Relaxed structures from a DFT study of an O vacancy near the interface of amorphous HfO2 on amorphous InGaZn4O7

They can include metastable forms and reference structures, such as a clean host or a free molecule. Learned potentials proposed many of the starting structures, and made any amorphous part.

A reaction's end (Ga11H2Hf40In11O156Zn44), relaxed in r2SCAN:
264
Lattice="11 0 0 0 11 0 0 0 26.5684" pbc="T T T"
O 4.39 8.587 0.129
O 10.938 7.099 0.555
O 2.945 6.453 0.662
In 1.466 2.507 0.845
O 6.764 8.95 0.927
O 9.71 9.479 0.883
Zn 7.338 7.093 1.121
Zn 0.136 10.779 1.057
O 6.171 5.534 1.315
Zn 5.896 1.776 1.441
O 1.872 9.959 1.39
O 1.269 4.465 1.478
Zn 2.864 8.351 1.455
O 5.169 10.96 1.517
In 7.981 10.493 1.597
O 10.851 1.563 2.025
Zn 4.426 6.006 1.978
Zn 3.319 0.046 2.132
Zn 10.159 7.913 2.187
O 7.799 1.433 2.3
O 2.623 1.846 2.467
Zn 5.529 9.126 2.524
O 5.393 3.231 2.578
O 8.892 4.12 2.684
Zn 6.917 4.357 2.705
Ga 9.292 2.356 2.777
O 8.416 7.25 2.788
O 4.222 7.79 2.878
Zn 1.467 5.172 3.219
O 3.449 5.403 3.602
O 7.035 9.953 3.585
Zn 0.981 1.834 3.711
In 3.731 3.201 3.739
O 0.11 6.51 3.652
O 10.255 9.177 3.913
O 3.974 10.583 3.993
In 9.035 5.711 4.128
Zn 5.77 0.221 4.401
O 1.712 3.515 4.434
O 9.953 1.88 4.517
Zn 8.204 8.706 4.477
O 7.08 4.888 4.626
Ga 3.593 7.024 4.624
O 2.183 8.365 4.557
Zn 10.138 10.945 4.722
Ga 0.401 7.959 4.771
O 5.028 2.061 5.036
O 1.265 0.302 5.087
Ga 2.734 10.036 5.167
Zn 6.366 3.366 5.485
O 8.275 7.205 5.676
O 5.04 7.388 5.707
Zn 1.047 4.695 5.902
O 10.045 4.967 5.867
Zn 9.561 3.07 6.11
Zn 6.517 6.156 6.096
O 8.874 10.392 6.091
O 2.383 6.103 6.201
O 5.986 10.837 6.395
Ga 1.187 1.365 6.633
O 0.099 7.953 6.583
O 7.766 2.425 6.729
Zn 4.682 1.321 6.782
Zn 5.307 8.963 6.818
Ga 7.67 0.505 6.928
O 0.468 3.013 6.924
O 5.345 4.505 6.879
O 3.272 9.5 6.888
In 9.465 6.587 7.33
O 2.855 1.14 7.388
Zn 10.191 9.588 7.356
Zn 3.713 5.339 7.455
Zn 2.005 7.701 7.544
O 0.073 0.336 7.689
O 7.618 5.555 7.968
In 6.579 3.687 8.43
O 6.262 8.356 8.416
O 5.228 2.046 8.519
Ga 2.677 10.487 8.483
O 7.685 0.288 8.741
Zn 0.646 3.921 8.71
O 10.691 5.604 8.737
O 3.487 6.907 8.743
O 9.374 8.424 8.736
O 1.451 9.135 8.849
O 2.6 4.184 8.896
Zn 3.316 2.401 9.212
Ga 0.237 0.974 9.422
Zn 5.753 0.558 9.623
In 6.738 6.517 9.601
O 4.193 10.281 9.629
Zn 4.55 8.339 9.662
O 2.039 0.833 9.813
O 10.659 2.643 9.804
In 7.697 9.384 9.816
O 5.356 4.955 10.063
In 10.906 8.988 10.279
Zn 8.299 1.397 10.411
O 7.381 3.157 10.409
In 3.291 5.588 10.428
O 10.086 10.947 10.368
Ga 10.3 5.954 10.477
O 8.45 6.136 10.868
O 6.255 8.079 10.934
O 6.937 0.056 11.103
O 4.056 2.164 11.053
O 0.539 7.173 11.055
Zn 5.582 3.4 11.376
In 3.325 0.083 11.544
O 3.731 7.422 11.518
O 8.991 8.916 11.502
Zn 8.446 4.299 11.638
O 10.476 4.6 11.74
Zn 10.787 2.664 11.76
O 1.561 9.929 11.952
Zn 2.02 8.059 12.121
O 2.459 4.787 12.183
Zn 9.444 10.68 12.246
O 9.106 1.652 12.308
Zn 2.797 2.839 12.43
Zn 8.25 7.432 12.493
Ga 5.17 8.047 12.552
O 4.75 9.854 12.608
Zn 6.435 10.826 12.946
O 1.06 1.926 12.965
Zn 0.72 5.438 13.044
O 5.171 3.92 13.22
O 6.498 7.033 13.396
O 3.705 1.021 13.486
O 8.183 4.145 13.564
O 1.402 7.186 13.747
Zn 1.061 10.902 13.672
O 6.593 1.598 13.865
Ga 8.296 2.312 13.881
O 9.481 6.725 13.875
O 10.208 10.018 13.894
Zn 6.429 5.121 13.959
Zn 3.5 5.171 14.113
Zn 10.718 8.144 14.283
O 7.173 9.578 14.28
O 2.931 3.251 14.453
O 10.977 4.327 14.64
Zn 4.121 10.329 14.588
Hf 4.823 2.256 14.68
O 4.528 8.242 14.661
O 2.248 9.708 14.85
Hf 1.11 2.679 14.994
O 9.37 1.587 15.201
Hf 9.265 5.279 15.276
Hf 2.624 7.762 15.334
Hf 8.747 10.347 15.376
O 1.004 0.806 15.546
Hf 6.522 7.865 15.487
O 7.237 5.914 15.613
O 4.783 0.676 16.026
O 5.05 3.765 16.094
H 1.453 5.54 16.146
O 0.638 8.057 16.106
O 8.468 8.373 16.108
O 8.183 3.782 16.225
O 7.545 0.487 16.541
O 10.211 10.052 16.68
O 1.87 3.232 16.822
H 1.256 5.868 16.799
Hf 1.295 10.236 16.832
O 5.253 6.506 16.96
O 5.878 9.063 17.005
O 9.815 6.044 17.062
Hf 8.742 2.092 17.22
Hf 3.406 4.586 17.241
O 2.903 8.713 17.153
Hf 6.606 4.709 17.362
Hf 10.086 8.035 17.44
Hf 5.847 0.05 17.663
O 10.279 3.53 18.036
O 1.91 0.644 18.075
Hf 4.459 7.89 18.181
O 10.14 1.056 18.328
O 7.236 2.854 18.322
O 2.995 6.216 18.374
Hf 0.905 2.267 18.52
O 4.895 4.247 18.55
O 0.355 9.332 18.636
O 7.691 5.805 18.711
O 8.757 8.638 18.917
O 7.483 0.258 19.012
O 4.708 9.858 18.952
O 5.082 1.469 19.21
O 2.34 3.792 19.194
Hf 9.586 5.11 19.166
O 0.258 6.749 19.269
Hf 9.347 10.587 19.564
O 5.625 7.391 19.829
Hf 4.187 3.192 20.137
Hf 1.816 5.64 20.13
Hf 7.211 1.969 20.312
Hf 7.657 7.668 20.299
O 8.662 3.611 20.356
Hf 1.07 8.77 20.384
O 0.643 1.98 20.525
O 2.389 10.293 20.581
Hf 4.354 10.938 20.556
O 10.944 4.642 20.741
O 2.716 7.536 20.665
O 8.977 1.097 20.851
O 8.967 6.372 20.938
O 10.87 10.326 21.049
O 5.905 3.39 21.119
O 3.339 1.635 21.209
O 3.556 4.951 21.22
O 8.346 9.492 21.281
O 6.158 0.495 21.428
Hf 10.009 2.723 21.568
Hf 4.688 7.343 21.677
Hf 1.577 0.698 21.868
O 4.705 9.412 21.887
O 10.955 7.95 22.047
O 6.704 7.961 22.162
O 1.391 5.891 22.332
Hf 10.197 5.877 22.49
O 5.75 5.854 22.637
O 7.859 2.519 22.668
Hf 6.592 10.017 22.715
O 1.717 3.193 22.941
Hf 9.891 9.844 22.855
O 10.826 1.124 22.951
Hf 6.541 4.041 22.99
O 1.599 9.701 23.023
O 10.293 3.919 23.205
Hf 2.93 4.623 23.167
O 3.572 7.26 23.372
O 8.271 5.461 23.457
Hf 1.543 7.68 23.454
O 4.617 3.448 23.631
O 8.282 10.861 23.555
O 2.354 0.954 23.808
O 8.843 8.234 23.773
Hf 7.102 7.057 24.102
O 5.726 0.571 24.229
Hf 0.527 2.436 24.497
O 10.954 6.705 24.476
O 6.062 8.871 24.505
Hf 7.753 1.475 24.659
O 10.757 9.672 24.762
Hf 4.062 1.851 24.862
Zn 9.134 4.113 24.908
O 2.447 5.649 24.864
O 7.176 3.547 24.982
Hf 1.831 10.399 25.043
O 9.538 2.071 25.115
O 5.592 6.082 25.25
O 2.132 8.374 25.283
Hf 3.902 7.128 25.481
O 2.395 2.899 25.575
Hf 9.843 8.083 25.65
O 10.981 4.086 25.739
O 3.667 -0.001 25.772
O 8.174 6.996 25.916
O 0.808 0.875 26.059
Hf 5.561 10.154 26.072
O 7.293 0.352 26.313
Zn 5.904 4.375 26.28
O 5.105 2.576 26.383
Hf 1.081 5.63 26.411

A reaction's end (Ga11H2Hf40In11O156Zn44), relaxed in r2SCAN:
264
Lattice="11 0 0 0 11 0 0 0 26.5684" pbc="T T T"
O 4.361 8.589 0.138
O 10.926 7.119 0.573
O 2.901 6.469 0.666
In 1.523 2.525 0.782
O 6.742 8.954 0.938
O 9.697 9.502 0.908
Zn 0.127 10.806 1.043
Zn 7.326 7.1 1.135
O 6.156 5.541 1.327
Zn 5.894 1.777 1.419
O 1.285 4.463 1.433
Zn 2.829 8.358 1.463
O 1.833 9.96 1.454
O 5.166 10.963 1.538
In 7.963 10.502 1.603
O 10.874 1.596 1.989
Zn 4.411 6.028 1.965
Zn 3.31 0.046 2.119
Zn 10.152 7.947 2.195
O 7.808 1.444 2.301
O 2.643 1.864 2.422
Zn 5.516 9.135 2.544
O 5.431 3.215 2.595
Ga 9.311 2.367 2.745
O 8.909 4.133 2.661
Zn 6.936 4.362 2.693
O 8.414 7.26 2.793
O 4.207 7.798 2.876
Zn 1.47 5.167 3.18
O 3.449 5.402 3.584
O 0.123 6.506 3.646
O 7.034 9.958 3.593
Zn 0.993 1.838 3.67
In 3.743 3.207 3.716
O 10.257 9.176 3.921
O 3.978 10.591 3.987
In 9.051 5.715 4.114
Zn 5.772 0.243 4.386
O 1.72 3.514 4.405
O 9.964 1.885 4.49
Zn 8.207 8.711 4.479
O 7.104 4.887 4.616
Ga 3.591 7.022 4.614
O 2.185 8.368 4.554
Zn 10.146 10.953 4.707
Ga 0.408 7.955 4.764
O 5.024 2.067 5.034
O 1.273 0.312 5.068
Ga 2.736 10.039 5.153
Zn 6.374 3.365 5.457
O 8.288 7.207 5.673
O 5.046 7.382 5.691
Zn 1.056 4.691 5.872
O 10.059 4.968 5.853
Zn 9.571 3.07 6.082
Zn 6.536 6.16 6.075
O 8.893 10.398 6.086
O 2.393 6.104 6.176
O 5.997 10.841 6.384
Ga 1.197 1.365 6.618
O 0.113 7.954 6.577
O 7.777 2.424 6.714
Zn 4.691 1.318 6.775
Zn 5.324 8.964 6.786
Ga 7.681 0.504 6.919
O 0.477 3.011 6.903
O 5.376 4.513 6.86
O 3.277 9.498 6.874
In 9.486 6.586 7.318
O 2.864 1.139 7.38
Zn 3.735 5.338 7.402
Zn 10.203 9.59 7.353
Zn 2.015 7.711 7.521
O 0.098 0.332 7.69
O 7.656 5.542 7.959
In 6.613 3.678 8.401
O 6.299 8.35 8.371
O 5.249 2.048 8.507
Ga 2.686 10.485 8.469
O 7.702 0.287 8.732
Zn 0.668 3.918 8.685
O 10.73 5.611 8.719
O 3.513 6.92 8.705
O 9.398 8.429 8.739
O 2.629 4.176 8.837
O 1.468 9.13 8.849
Zn 3.334 2.395 9.192
Ga 0.258 0.979 9.419
Zn 5.773 0.559 9.613
In 6.763 6.518 9.572
Zn 4.59 8.344 9.608
O 4.213 10.277 9.6
O 2.059 0.829 9.81
O 10.691 2.652 9.798
In 7.72 9.39 9.808
O 5.383 4.95 10.036
In 3.318 5.587 10.348
In 10.929 9.004 10.289
Zn 8.323 1.384 10.42
O 7.409 3.15 10.387
O 10.107 10.97 10.387
Ga 10.318 5.953 10.453
O 8.468 6.148 10.846
O 6.254 8.096 10.88
O 4.077 2.141 11.036
O 6.949 0.066 11.099
O 0.534 7.178 11.067
Zn 5.609 3.368 11.33
In 3.353 0.055 11.524
O 3.768 7.373 11.538
O 9.011 8.938 11.501
Zn 8.439 4.311 11.626
O 10.464 4.596 11.72
Zn 10.768 2.66 11.761
O 1.595 9.907 11.941
O 2.412 4.711 12.031
Zn 2.048 8.037 12.109
O 9.094 1.646 12.334
Zn 9.483 10.681 12.285
Zn 2.74 2.731 12.376
Zn 8.331 7.428 12.478
Ga 5.215 8.078 12.518
O 4.799 9.887 12.575
O 1.032 1.916 12.968
Zn 6.468 10.875 12.96
Zn 0.612 5.461 13.062
O 5.232 3.924 13.167
O 6.565 7.081 13.354
O 3.674 1.036 13.5
O 8.17 4.167 13.549
Zn 3.571 5.06 13.581
O 1.508 7.097 13.725
Zn 1.12 10.916 13.694
O 6.577 1.631 13.902
Ga 8.288 2.334 13.901
O 9.559 6.714 13.852
O 10.29 10.001 13.908
Zn 6.442 5.175 13.955
Zn 10.817 8.118 14.322
O 7.304 9.647 14.273
O 2.926 3.351 14.383
H 4.035 6.25 14.43
O 10.918 4.306 14.632
Zn 4.113 10.346 14.587
Hf 4.8 2.289 14.705
O 4.647 8.363 14.664
O 2.256 9.68 14.848
Hf 1.141 2.737 15.014
O 9.373 1.592 15.213
Hf 9.239 5.296 15.288
Hf 2.75 7.677 15.303
Hf 6.659 8 15.418
Hf 8.894 10.357 15.441
O 1.077 0.853 15.562
O 7.189 5.992 15.628
O 4.804 0.681 16.027
O 4.966 3.776 16.111
H 2.43 5.885 16.08
O 0.725 7.953 16.082
O 8.59 8.385 16.1
O 8.114 3.794 16.181
O 7.609 0.426 16.607
O 10.359 10.012 16.739
O 1.837 3.322 16.837
Hf 1.411 10.21 16.823
O 4.998 6.356 16.972
O 9.786 6.011 17.064
O 3.003 8.7 17.084
O 5.962 8.983 17.052
Hf 8.732 2.129 17.208
Hf 6.53 4.703 17.349
Hf 3.337 4.712 17.373
Hf 10.266 7.952 17.496
Hf 5.85 0.017 17.67
O 10.217 3.513 18.035
O 1.905 0.665 18.09
Hf 4.456 7.855 18.182
O 10.084 1.038 18.334
O 7.197 2.834 18.294
Hf 0.87 2.268 18.511
O 4.894 4.268 18.612
O 0.664 9.15 18.589
O 7.636 5.813 18.68
O 2.972 6.291 18.655
O 4.662 9.867 18.936
O 8.883 8.621 18.953
O 7.386 0.207 19.078
O 5.076 1.479 19.227
O 2.291 3.823 19.221
Hf 9.529 5.115 19.161
O 0.149 6.631 19.228
Hf 9.255 10.613 19.586
O 5.601 7.406 19.858
Hf 4.152 3.22 20.165
Hf 1.725 5.625 20.241
Hf 7.143 1.983 20.305
Hf 7.646 7.689 20.288
O 8.594 3.604 20.359
O 0.564 1.989 20.504
Hf 1.079 8.842 20.463
Hf 4.345 10.959 20.559
O 2.381 10.342 20.659
O 10.849 4.636 20.792
O 8.902 1.114 20.871
O 8.879 6.351 20.962
O 2.569 7.515 20.973
O 10.795 10.331 21.013
O 3.314 1.662 21.189
O 5.872 3.398 21.15
O 3.462 4.869 21.336
O 8.279 9.504 21.284
O 6.116 0.527 21.476
Hf 9.939 2.741 21.578
Hf 4.676 7.329 21.719
Hf 1.545 0.789 21.884
O 4.717 9.405 21.86
O 10.913 7.879 22.03
O 6.697 7.939 22.183
O 1.314 5.765 22.428
Hf 10.113 5.889 22.532
O 7.834 2.533 22.716
O 5.727 5.85 22.673
Hf 6.596 9.998 22.694
O 1.574 2.994 22.845
Hf 9.921 9.833 22.887
O 10.772 1.078 22.992
Hf 6.482 4.033 23.023
O 1.386 9.672 23.003
O 10.22 3.901 23.248
Hf 2.782 4.43 23.24
O 3.619 7.368 23.436
Hf 1.572 7.619 23.393
O 8.232 5.455 23.511
O 4.562 3.408 23.629
O 8.272 10.846 23.567
O 2.481 0.818 23.744
O 8.857 8.212 23.772
Hf 7.078 7.069 24.131
O 5.696 0.588 24.267
Hf 0.382 2.442 24.52
O 10.954 6.726 24.499
O 6.082 8.9 24.516
Hf 7.716 1.456 24.654
O 2.429 5.665 24.84
O 10.688 9.746 24.84
Hf 4.055 1.79 24.862
O 7.104 3.525 25.02
Zn 9.049 4.133 24.959
Hf 1.789 10.38 25.003
O 9.47 2.074 25.206
O 2.089 8.378 25.249
O 5.578 6.094 25.282
O 2.324 2.953 25.396
Hf 3.88 7.129 25.491
O 10.915 4.121 25.746
Hf 9.838 8.098 25.663
O 3.619 10.994 25.835
O 8.165 7.017 25.934
O 0.826 0.907 26.039
Hf 5.533 10.15 26.094
O 7.245 0.375 26.337
Zn 5.841 4.37 26.307
O 4.979 2.602 26.428
Hf 1.047 5.661 26.385

A reaction's end (Ga11H2Hf40In11O156Zn44), relaxed in HSE06:
264
Lattice="11 0 0 0 11 0 0 0 26.5684" pbc="T T T"
O 4.39 8.588 0.12
O 10.938 7.097 0.544
O 2.94 6.46 0.651
In 1.473 2.502 0.84
O 6.765 8.946 0.919
O 9.711 9.48 0.882
Zn 7.341 7.083 1.108
Zn 0.149 10.777 1.051
O 6.163 5.53 1.312
Zn 5.903 1.768 1.423
Zn 2.863 8.355 1.438
O 1.869 9.958 1.439
O 1.275 4.459 1.458
O 5.16 10.956 1.504
In 7.978 10.485 1.573
O 10.867 1.571 2.017
Zn 4.421 6.025 1.974
Zn 3.318 0.056 2.151
Zn 10.164 7.904 2.183
O 7.827 1.414 2.272
O 2.628 1.86 2.461
Zn 5.527 9.133 2.508
O 5.404 3.207 2.582
O 8.89 4.108 2.691
Zn 6.91 4.356 2.705
Ga 9.302 2.349 2.761
O 8.427 7.227 2.784
O 4.216 7.8 2.879
Zn 1.478 5.166 3.199
O 3.458 5.405 3.601
O 7.037 9.946 3.574
Zn 0.988 1.841 3.711
In 3.741 3.201 3.727
O 0.115 6.498 3.661
O 10.255 9.164 3.923
O 3.969 10.586 4.011
In 9.04 5.692 4.127
Zn 5.767 0.203 4.418
O 1.73 3.521 4.422
Zn 8.207 8.665 4.425
O 9.959 1.877 4.498
O 7.085 4.88 4.623
Ga 3.597 7.027 4.62
O 2.18 8.357 4.583
Zn 10.134 10.941 4.721
Ga 0.399 7.944 4.778
O 5.019 2.079 5.042
O 1.269 0.306 5.093
Ga 2.728 10.031 5.175
Zn 6.367 3.369 5.507
O 8.281 7.189 5.669
O 5.04 7.393 5.702
Zn 1.05 4.683 5.893
O 10.044 4.958 5.862
Zn 9.569 3.057 6.099
Zn 6.516 6.156 6.078
O 8.88 10.426 6.102
O 2.385 6.093 6.209
O 5.989 10.846 6.404
Ga 1.192 1.352 6.646
O 0.086 7.941 6.585
O 7.769 2.426 6.738
Zn 4.678 1.331 6.783
Zn 5.301 8.96 6.832
Ga 7.667 0.514 6.941
O 0.475 3 6.922
O 5.36 4.519 6.898
O 3.267 9.504 6.895
In 9.46 6.57 7.323
Zn 10.17 9.582 7.342
O 2.857 1.13 7.395
Zn 3.712 5.338 7.469
Zn 2.007 7.694 7.549
O 0.099 0.314 7.704
O 7.627 5.554 7.995
In 6.577 3.699 8.444
O 6.256 8.352 8.434
O 5.237 2.058 8.519
Ga 2.673 10.481 8.495
O 7.681 0.278 8.749
Zn 0.643 3.918 8.712
O 10.677 5.601 8.743
O 9.35 8.421 8.724
O 3.485 6.898 8.763
O 2.602 4.181 8.916
O 1.457 9.123 8.865
Zn 3.319 2.396 9.219
Ga 0.254 0.958 9.43
Zn 5.745 0.554 9.613
In 6.745 6.517 9.61
O 4.19 10.279 9.637
Zn 4.544 8.335 9.681
O 2.051 0.826 9.816
O 10.681 2.625 9.808
In 7.676 9.381 9.821
O 5.362 4.964 10.07
In 10.869 8.967 10.231
Zn 8.28 1.394 10.422
O 7.377 3.162 10.411
In 3.306 5.584 10.436
O 10.11 10.927 10.371
Ga 10.292 5.954 10.48
O 8.447 6.133 10.876
O 6.247 8.064 10.937
O 6.928 0.051 11.099
O 4.058 2.157 11.059
O 0.504 7.195 11.057
Zn 5.576 3.398 11.382
O 3.724 7.415 11.527
O 8.971 8.914 11.481
In 3.337 0.083 11.555
Zn 8.454 4.3 11.642
O 10.481 4.603 11.737
Zn 10.787 2.663 11.761
O 1.594 9.956 11.982
Zn 2.006 8.076 12.104
O 2.463 4.79 12.177
Zn 9.461 10.665 12.233
O 9.105 1.649 12.302
Zn 2.805 2.846 12.438
Zn 8.25 7.433 12.499
Ga 5.162 8.045 12.555
O 4.747 9.848 12.614
Zn 6.422 10.832 12.944
O 1.064 1.948 12.974
Zn 0.724 5.442 13.052
O 5.179 3.927 13.228
O 6.488 7.04 13.405
O 3.728 1.022 13.488
O 8.193 4.143 13.57
O 1.408 7.203 13.741
Zn 1.063 10.908 13.688
O 6.596 1.602 13.86
Ga 8.295 2.311 13.871
O 9.478 6.727 13.889
O 10.201 10.02 13.89
Zn 6.447 5.122 13.966
Zn 3.495 5.167 14.134
Zn 10.72 8.147 14.286
O 7.174 9.586 14.281
O 2.943 3.241 14.461
Zn 4.113 10.332 14.6
Hf 4.83 2.262 14.683
O 10.985 4.341 14.66
O 4.516 8.237 14.67
O 2.244 9.724 14.886
Hf 1.117 2.688 14.994
O 9.347 1.589 15.2
Hf 9.266 5.288 15.297
Hf 2.61 7.77 15.344
Hf 8.741 10.357 15.374
Hf 6.516 7.871 15.486
O 0.991 0.823 15.553
O 7.243 5.922 15.618
O 4.793 0.688 16.029
O 5.05 3.78 16.094
O 0.634 8.048 16.11
O 8.462 8.386 16.107
O 8.182 3.795 16.236
H 1.342 5.487 16.265
O 7.548 0.489 16.553
O 10.214 10.052 16.659
O 1.869 3.238 16.823
Hf 1.289 10.247 16.839
H 1.283 5.887 16.902
O 5.276 6.515 16.97
O 5.871 9.072 16.998
O 9.804 6.059 17.091
Hf 8.74 2.1 17.22
Hf 3.4 4.592 17.242
O 2.896 8.705 17.165
Hf 6.598 4.714 17.367
Hf 10.07 8.056 17.431
Hf 5.851 0.055 17.666
O 10.273 3.531 18.034
O 1.904 0.658 18.07
Hf 4.468 7.898 18.176
O 10.132 1.059 18.323
O 7.233 2.85 18.321
O 3.013 6.218 18.384
Hf 0.899 2.275 18.517
O 4.889 4.238 18.545
O 0.328 9.355 18.631
O 7.681 5.802 18.728
O 8.75 8.641 18.917
O 4.714 9.861 18.947
O 7.48 0.256 19.018
O 5.082 1.464 19.213
O 2.342 3.794 19.187
Hf 9.566 5.101 19.177
O 0.302 6.798 19.315
Hf 9.347 10.589 19.564
O 5.627 7.406 19.833
Hf 4.183 3.188 20.132
Hf 1.83 5.645 20.133
Hf 7.204 1.961 20.311
Hf 7.658 7.669 20.299
O 8.661 3.604 20.352
Hf 1.056 8.746 20.366
O 0.639 1.979 20.521
O 2.387 10.277 20.57
Hf 4.348 10.933 20.55
O 10.942 4.646 20.729
O 2.718 7.536 20.681
O 8.974 1.095 20.848
O 8.977 6.374 20.927
O 10.868 10.313 21.044
O 5.9 3.383 21.114
O 3.328 1.624 21.191
O 3.554 4.94 21.216
O 8.349 9.488 21.279
O 6.149 0.49 21.424
Hf 10.007 2.713 21.564
Hf 4.69 7.355 21.677
Hf 1.571 0.68 21.848
O 4.706 9.414 21.89
O 10.954 7.951 22.051
O 6.705 7.965 22.159
O 1.39 5.893 22.328
Hf 10.206 5.871 22.475
O 5.751 5.859 22.634
O 7.852 2.515 22.661
Hf 6.587 10.02 22.716
Hf 9.884 9.834 22.846
O 10.833 1.129 22.938
O 1.726 3.215 22.963
Hf 6.541 4.044 22.978
O 1.601 9.702 23.012
O 10.291 3.918 23.188
Hf 2.941 4.638 23.164
O 8.272 5.466 23.44
O 3.567 7.241 23.365
Hf 1.541 7.682 23.444
O 4.618 3.455 23.628
O 8.28 10.858 23.55
O 2.352 0.958 23.787
O 8.839 8.239 23.775
Hf 7.105 7.058 24.096
O 5.73 0.569 24.223
Hf 0.534 2.437 24.489
O 10.958 6.708 24.468
O 6.06 8.87 24.496
Hf 7.752 1.476 24.647
O 10.766 9.66 24.747
Hf 4.059 1.852 24.851
Zn 9.136 4.106 24.889
O 2.451 5.651 24.866
O 7.177 3.548 24.963
Hf 1.832 10.404 25.012
O 9.537 2.074 25.099
O 5.591 6.092 25.245
O 2.143 8.383 25.263
Hf 3.898 7.132 25.473
O 2.398 2.882 25.583
Hf 9.847 8.081 25.64
O 10.987 4.085 25.724
O 3.667 10.996 25.744
O 8.182 6.991 25.905
O 0.814 0.869 26.046
Hf 5.559 10.154 26.064
O 7.288 0.35 26.301
Zn 5.902 4.377 26.263
O 5.111 2.573 26.366
Hf 1.08 5.625 26.399
